Relaxed crystal structures

Rb2Hg2PdCl8 (C2/m), relaxed in HSEsol:
{"group": "C2/m", "cell": {"a": 11.45, "b": 6.803, "c": 9.82, "beta": 109.15}, "sites": [["Rb", "4i", 0.3949, 0, 0.1679], ["Hg", "4i", 0.1328, 0, 0.3965], ["Pd", "2a", 0, 0, 0], ["Cl", "4i", 0.081, 0, 0.69], ["Cl", "4i", 0.3454, 0, 0.4988], ["Cl", "8j", 0.1297, 0.2359, 0.134]]}

RbAuCl3 (C2/m), relaxed in HSEsol:
{"group": "I2/m", "cell": {"a": 8.358, "b": 6.817, "c": 10.783, "beta": 105.1}, "sites": [["Rb", "4i", 0.5158, 0, 0.2712], ["Au", "2a", 0, 0, 0], ["Au", "2c", 0, 0, 0.5], ["Cl", "8j", 0.2002, 0.2364, 0.05], ["Cl", "4i", 0.9115, 0, 0.2826]]}

Rb2SbCl6 (I41/amd), relaxed in HSEsol:
{"group": "I4_1/amd", "origin": 1, "cell": {"a": 10.238, "c": 20.411}, "sites": [["Rb", "16f", 0.2841, 0.25, 0.125], ["Sb", "4a", 0, 0, 0], ["Sb", "4b", 0, 0, 0.5], ["Cl", "8e", 0, 0, 0.1161], ["Cl", "8e", 0, 0, 0.3716], ["Cl", "16h", 0, 0.2319, 0.0003], ["Cl", "16h", 0, 0.2557, 0.4954]]}

Rb2PdCl5 (I4/mmm), relaxed in HSEsol:
{"group": "I4/mmm", "cell": {"a": 9.775, "c": 9.936}, "sites": [["Rb", "8f", 0.25, 0.25, 0.25], ["Pd", "2a", 0, 0, 0], ["Pd", "2b", 0, 0, 0.5], ["Cl", "8i", 0.2356, 0, 0], ["Cl", "8j", 0.264, 0.5, 0], ["Cl", "4e", 0, 0, 0.2369]]}

Rb2SbCl6 (P4/mmm), relaxed in HSEsol:
{"group": "P4/mmm", "cell": {"a": 7.271, "c": 10.055}, "sites": [["Rb", "4i", 0, 0.5, 0.2799], ["Sb", "1a", 0, 0, 0], ["Sb", "1d", 0.5, 0.5, 0.5], ["Cl", "2g", 0, 0, 0.2357], ["Cl", "4j", 0.231, 0.231, 0], ["Cl", "2h", 0.5, 0.5, 0.2389], ["Cl", "4k", 0.2453, 0.2453, 0.5]]}

Rb3W2Cl9 (P63/mmc), relaxed in HSEsol:
{"group": "P6_3/mmc", "cell": {"a": 7.298, "c": 16.314}, "sites": [["Rb", "2b", 0, 0, 0.25], ["Rb", "4f", "1/3", "2/3", 0.5734], ["W", "4f", "1/3", "2/3", 0.3211], ["Cl", "6h", 0.5069, 0.0138, 0.25], ["Cl", "12k", 0.1767, 0.3534, 0.4025]]}

RbAgPdCl6 (R3), relaxed in HSEsol:
{"group": "R3", "cell": {"a": 6.972, "c": 16.568}, "sites": [["Rb", "3a", 0, 0, 0.25], ["Ag", "3a", 0, 0, 0.4958], ["Pd", "3a", 0, 0, -0.0023], ["Cl", "9b", 0.2171, 0.3063, 0.0779], ["Cl", "9b", 0.8007, 0.6921, 0.9168]]}

RbScCl3 (P63/mmc), relaxed in HSEsol:
{"group": "P6_3/mmc", "cell": {"a": 7.239, "c": 5.908}, "sites": [["Rb", "2c", "1/3", "2/3", 0.25], ["Sc", "2a", 0, 0, 0], ["Cl", "6h", 0.8334, 0.6668, 0.25]]}

Rb2PtCl5 (P4/mmm), relaxed in HSEsol:
{"group": "P4/mmm", "cell": {"a": 6.93, "c": 5.001}, "sites": [["Rb", "2e", 0, 0.5, 0.5], ["Pt", "1a", 0, 0, 0], ["Cl", "1b", 0, 0, 0.5], ["Cl", "4j", 0.2358, 0.2358, 0]]}
